Relaxed structures: amorphous Co71Ta18Si11

A learned potential made each cell by melting and quenching, and DFT then relaxed it at 0 K.

A cell of the glass, with its volume free (Co70Si11Ta18), relaxed in r2SCAN:
99
Lattice="10.6217 0 0 0 10.6217 0 0 0 10.6217" pbc="T T T"
Co 2.756 2.623 0.028
Si 4.672 5.172 0.132
Co 9.128 9.644 0.189
Co 0.191 3.102 0.484
Co 0.944 9.255 0.487
Co 3.306 9.23 0.67
Co 2.387 4.843 0.832
Co 5.422 10.226 0.768
Co 7.483 0.764 0.871
Si 10.177 0.908 0.969
Co 6.899 4.81 1.067
Co 9.723 5.451 1.051
Co 1.068 6.765 1.252
Ta 5.26 2.519 1.353
Co 1.853 0.689 1.483
Co 3.602 6.878 1.565
Co 7.291 8.674 1.661
Ta 8.496 3.02 1.755
Co 9.766 8.114 1.756
Co 5.866 6.647 2.095
Co 2.441 2.873 2.254
Co 0.669 4.362 2.375
Si 3.884 0.375 2.463
Co 4.413 4.737 2.457
Co 4.812 8.786 2.519
Co 8.229 6.405 2.6
Co 8.716 0.293 2.816
Ta 2.231 8.521 2.848
Co 0.225 10.091 2.813
Co 0.15 2.033 2.905
Si 6.414 10.385 2.886
Co 2.328 5.752 3.148
Co 6.554 1.887 3.405
Ta 0.003 6.564 3.607
Co 4.115 2.531 3.723
Ta 6.66 4.631 3.687
Co 9.52 4.295 3.83
Co 2.141 0.728 4.068
Ta 6.663 7.866 4.133
Co 9.105 8.742 4.051
Co 8.729 2.191 4.245
Co 4.265 7.018 4.215
Co 1.499 3.366 4.399
Co 10.519 0.782 4.941
Co 0.808 9.084 4.899
Co 3.374 9.15 4.923
Ta 4.896 0.394 5.049
Co 8.379 6.212 4.997
Co 7.679 10.435 4.961
Ta 3.415 4.91 5.184
Co 1.916 7.025 5.323
Co 5.423 3.415 5.449
Si 6.913 1.872 5.691
Si 10.353 2.985 5.771
Si 3.063 2.236 5.858
Co 8.184 4.062 5.877
Co 0.018 5.302 6.015
Si 10.069 7.496 5.95
Co 5.605 8.762 6.091
Ta 6.057 5.946 6.397
Co 7.859 8.165 6.37
Co 8.771 1.583 6.724
Ta 9.614 9.93 6.73
Ta 1.912 10.432 6.663
Co 1.641 3.658 6.957
Ta 3.634 7.837 7.052
Co 5.081 1.856 7.341
Co 4.198 4.076 7.38
Si 2.028 5.8 7.422
Co 0.362 1.439 7.544
Co 4.206 10.379 7.476
Ta 6.853 10.418 7.501
Co 9.687 3.642 7.849
Ta 8.699 6.039 7.796
Co 0.755 7.755 7.787
Ta 7.017 3.335 7.898
Co 2.866 1.868 8.188
Co 6.428 7.656 8.311
Co 4.384 6.145 8.538
Co 8.741 8.503 8.6
Co 0.093 9.812 8.945
Si 0.943 3.028 9.036
Co 2.414 9.483 8.961
Co 2.763 4.433 9.195
Co 6.476 5.292 9.225
Ta 9.009 1.384 9.287
Si 4.738 9.192 9.268
Co 0.414 5.345 9.37
Co 6.011 1.01 9.48
Co 4.779 3.123 9.459
Co 1.246 0.905 9.849
Ta 2.539 7.17 9.842
Co 8.805 4.317 9.867
Co 7.037 9.479 9.895
Co 3.761 0.678 10.047
Co 10.358 7.485 9.996
Co 7.048 2.909 10.286
Ta 7.904 6.946 10.561
Co 5.362 7.502 10.57

A cell of the glass, with its volume free (Co72Si11Ta18), relaxed in r2SCAN:
101
Lattice="10.6819 0 0 0 10.6819 0 0 0 10.6819" pbc="T T T"
Co 6.898 6.193 0.085
Si 4.124 3.023 0.254
Co 2.154 4.312 0.293
Co 3.155 0.906 0.361
Co 4.277 5.385 0.479
Co 0.729 8.145 0.728
Si 9.394 9.702 0.715
Co 8.864 4.965 0.896
Co 9.008 7.444 0.896
Si 1.119 1.892 1.073
Co 7.249 0.08 1.171
Co 6.487 4.214 1.438
Co 0.476 5.685 1.496
Co 6.35 8.42 1.585
Co 5.365 1.659 1.732
Co 7.898 2.323 1.672
Co 3.548 7.977 1.803
Co 10.07 3.2 1.864
Co 9.737 0.714 2.031
Co 4.454 10.234 1.972
Co 5.373 6.381 2.144
Co 2.795 5.769 2.223
Ta 1.626 10.079 2.207
Co 7.649 6.344 2.407
Co 1.759 3.676 2.561
Co 10.263 8.852 2.735
Co 2.923 1.454 2.783
Ta 4.224 3.741 2.796
Co 8.085 9.258 2.917
Co 8.322 4.342 3.201
Co 9.868 6.683 3.182
Co 1.571 7.365 3.248
Co 7.178 0.578 3.481
Co 0.629 1.767 3.477
Co 6.523 2.914 3.577
Si 5.448 9.14 3.721
Co 8.874 2.142 3.956
Co 4.273 6.987 3.98
Co 3.175 9.314 3.965
Ta 10.668 4.261 4.097
Co 6.993 7.592 4.156
Co 10.046 10.661 4.295
Ta 4.715 0.966 4.379
Ta 6.166 5.223 4.615
Co 0.781 8.811 4.781
Co 2.293 2.758 4.884
Ta 2.644 5.268 4.891
Co 8.662 6.035 4.997
Co 9.163 8.571 5.073
Co 4.586 3.483 5.19
Ta 1.914 0.287 5.377
Co 0.367 6.583 5.423
Co 6.787 9.874 5.459
Co 6.707 1.943 5.653
Co 2.813 7.66 5.654
Co 10.573 1.968 5.782
Si 8.565 0.67 5.98
Co 5.313 7.798 5.972
Ta 8.579 3.606 6.129
Co 4.145 9.758 6.343
Co 0.769 4.263 6.407
Si 7.557 7.749 6.46
Co 3.847 1.637 6.577
Co 4.468 5.764 6.566
Co 7.235 5.562 6.897
Co 1.636 9.077 7.029
Co 3.117 3.908 7.112
Si 1.644 2.193 7.223
Co 9.741 5.636 7.236
Si 10.227 8.04 7.245
Ta 5.794 3.575 7.425
Co 8.447 9.588 7.413
Ta 5.934 0.512 7.532
Co 1.611 6.435 7.564
Ta 10.573 0.192 7.829
Co 8.032 1.942 7.965
Co 10.243 3.018 8.137
Co 6.149 8.75 8.11
Ta 3.69 7.863 8.203
Ta 2.838 0.088 8.46
Co 5.88 6.341 8.57
Co 8.288 7.067 8.576
Si 1.412 4.435 8.69
Co 4.297 2.08 8.93
Co 3.68 5.294 8.896
Ta 8.195 4.395 9.088
Si 1.271 8.615 9.187
Co 9.724 8.887 9.423
Co 7.714 10.563 9.416
Co 1.632 2.183 9.498
Ta 10.478 6.348 9.713
Co 5.72 4.304 9.772
Ta 6.576 2.047 10.065
Si 7.339 8.426 10.128
Ta 9.49 1.581 10.223
Ta 5.227 10.131 10.244
Co 10.617 3.9 10.403
Co 2.413 6.752 10.37
Co 4.926 7.565 10.406
Co 0.761 10.608 10.441
Co 2.938 9.232 10.634

A cell of the glass, with its volume free (Co70Si11Ta18), relaxed in r2SCAN:
99
Lattice="10.6197 0 0 0 10.6197 0 0 0 10.6197" pbc="T T T"
Co 0.147 5.775 0.019
Co 6.191 7.838 0.024
Co 1.241 9.969 0.04
Ta 3.781 8.737 0.15
Si 4.139 4.502 0.592
Co 5.114 0.673 0.78
Co 1.275 1.756 0.786
Co 8.449 4.803 0.789
Co 7.828 2.505 0.937
Si 1.721 4.013 0.938
Co 8.809 7.069 0.917
Co 10.07 3.217 1.02
Co 2.471 6.255 1.003
Co 4.732 6.676 1.419
Co 6.294 5.152 1.543
Ta 0.917 8.046 1.502
Co 9.503 9.558 1.542
Co 3.517 2.411 1.66
Ta 7.304 0.314 1.908
Co 5.255 9.17 2.066
Co 2.908 10.382 2.096
Ta 5.769 2.894 2.226
Si 0.659 0.131 2.301
Co 7.455 8.328 2.343
Co 9.504 1.553 2.617
Ta 10.548 5.204 2.556
Co 3.237 7.891 2.719
Co 7.872 5.999 3.01
Co 8.207 3.577 3.086
Co 4.885 0.688 3.163
Ta 3.348 4.981 3.193
Co 9.72 7.596 3.223
Ta 1.602 2.622 3.251
Co 1.467 6.743 3.613
Ta 5.52 7.062 3.766
Ta 9.06 9.952 4.014
Co 5.909 4.482 4.139
Co 4.107 9.39 4.22
Si 6.416 9.659 4.158
Co 6.956 1.641 4.419
Co 4.366 2.54 4.392
Ta 1.463 9.227 4.383
Co 0.364 0.833 4.545
Co 10.114 3.269 4.485
Co 2.887 0.809 4.743
Co 9.177 5.488 4.786
Co 7.877 7.755 4.802
Co 3.146 7.361 5.252
Ta 1.079 5.105 5.405
Co 7.781 3.635 5.464
Co 10.396 7.501 5.469
Co 9.031 1.507 5.607
Co 3.233 3.953 5.674
Co 6.857 5.864 5.749
Co 5.273 0.543 5.776
Si 1.209 2.377 5.963
Co 4.62 5.782 6.003
Co 5.612 8.337 6.027
Co 7.513 10.167 6.064
Co 5.601 3.287 6.311
Co 9.977 9.792 6.331
Si 3.555 9.673 6.409
Co 1.516 0.193 6.647
Co 1.578 8.301 6.86
Co 8.782 6.081 6.976
Si 7.834 8.196 6.997
Ta 9.651 3.657 7.14
Ta 3.604 1.814 7.262
Co 2.646 5.927 7.32
Ta 7.199 1.579 7.476
Co 1.842 3.664 7.699
Co 10.026 1.313 7.787
Co 7.053 4.39 7.843
Co 3.955 7.812 7.779
Co 10.077 7.854 7.825
Co 6.047 6.66 7.885
Co 0.402 5.679 8.036
Co 4.338 4.439 8.066
Co 8.59 9.956 8.39
Ta 5.977 9.383 8.516
Si 0.436 9.883 8.49
Co 2.847 9.825 8.589
Co 1.462 1.337 8.891
Co 4.868 0.813 9.025
Co 8.06 7.417 9.096
Co 8.984 5.3 9.243
Ta 1.678 7.521 9.3
Co 8.519 2.951 9.362
Co 0.358 3.411 9.483
Co 2.288 5.039 9.529
Co 4.252 6.412 9.605
Co 3.234 2.855 9.757
Ta 5.879 3.027 9.759
Co 7.14 0.804 9.929
Si 6.651 5.681 9.896
Co 10.018 8.454 10.066
Ta 9.671 0.805 10.364
Si 3.058 0.689 10.457
Si 7.876 9.293 10.505

A cell of the glass, with its volume free (Co72Si11Ta18), relaxed in r2SCAN:
101
Lattice="10.682 0 0 0 10.682 0 0 0 10.682" pbc="T T T"
Co 8.713 5.658 0.092
Co 4.192 6.949 0.053
Co 5.177 0.457 0.168
Co 4.593 4.704 0.728
Si 5.413 8.727 0.802
Co 0.582 9.579 0.826
Co 7.017 3.883 1.002
Co 7.271 10.024 1.024
Co 3.13 1.922 1.095
Co 3.202 10.011 1.107
Co 9.372 3.233 1.203
Co 6.51 6.488 1.217
Co 1.098 3.107 1.254
Si 2.251 7.378 1.478
Co 9.274 0.586 1.607
Co 0.414 5.525 1.581
Co 6.943 1.541 1.658
Co 8.903 8.622 1.744
Co 4.942 2.583 2.067
Ta 1.176 0.837 2.204
Ta 2.829 4.648 2.424
Co 5.384 10.612 2.377
Co 4.541 6.7 2.485
Co 0.135 7.625 2.5
Ta 8.55 5.493 2.656
Co 6.443 8.372 2.907
Co 5.756 4.543 2.951
Si 3.991 8.931 3.05
Co 1.809 9.257 2.979
Si 0.081 3.901 3.146
Co 7.798 2.937 3.171
Co 10.206 9.857 3.366
Co 3.413 0.641 3.486
Co 9.88 1.756 3.644
Ta 7.81 10.372 3.656
Co 1.868 2.605 3.754
Co 2.375 6.918 3.764
Co 8.804 7.711 3.88
Co 6.595 6.393 4.085
Ta 5.815 1.664 4.203
Co 10.675 5.973 4.218
Co 3.932 3.111 4.528
Co 4.29 5.494 4.59
Co 9.12 3.972 4.676
Co 0.626 8.295 4.721
Co 5.274 9.914 4.684
Co 4.656 7.684 4.827
Co 1.253 0.429 4.854
Si 2.098 4.819 5.031
Co 2.838 9.223 5.19
Ta 6.66 4.233 5.392
Co 6.902 8.258 5.447
Co 8.054 1.92 5.504
Co 9.747 0.194 5.577
Co 8.496 6.12 5.8
Co 9.091 8.805 5.814
Si 10.393 2.344 5.979
Ta 3.584 0.751 6.102
Co 1.944 2.803 6.221
Co 0.111 4.629 6.195
Co 2.602 7.107 6.254
Co 5.445 2.267 6.524
Si 10.66 6.921 6.459
Ta 6.806 10.609 6.459
Co 4.053 4.398 6.562
Co 0.617 9.326 6.734
Ta 5.547 6.523 6.907
Co 8.667 3.71 7.017
Co 4.875 8.976 7.063
Co 1.116 0.889 7.452
Co 2.679 9.505 7.815
Co 6.088 4.03 7.906
Ta 1.935 5.036 7.918
Ta 9.192 0.698 7.976
Co 7.055 1.856 8.091
Co 3.442 2.685 8.07
Co 7.668 5.753 8.059
Ta 8.785 8.073 8.062
Co 0.214 3.09 8.203
Co 4.842 0.631 8.283
Co 9.97 5.6 8.302
Co 1.117 7.491 8.322
Co 3.514 7.263 8.461
Co 4.253 5.083 9.015
Si 0.459 9.707 9.046
Co 6.016 7.479 9.193
Ta 6.762 9.978 9.23
Ta 8.451 3.542 9.414
Co 4.32 9.245 9.504
Ta 2.718 0.691 9.632
Si 6.409 5.28 9.935
Ta 5.33 2.679 9.956
Co 2.517 3.48 10.089
Co 2.234 8.519 10.136
Ta 10.61 1.523 10.231
Si 0.213 4.444 10.187
Co 9.2 9.823 10.241
Co 7.933 1.308 10.334
Co 2.124 5.941 10.295
Ta 10.532 7.304 10.5
Si 7.857 7.844 10.522
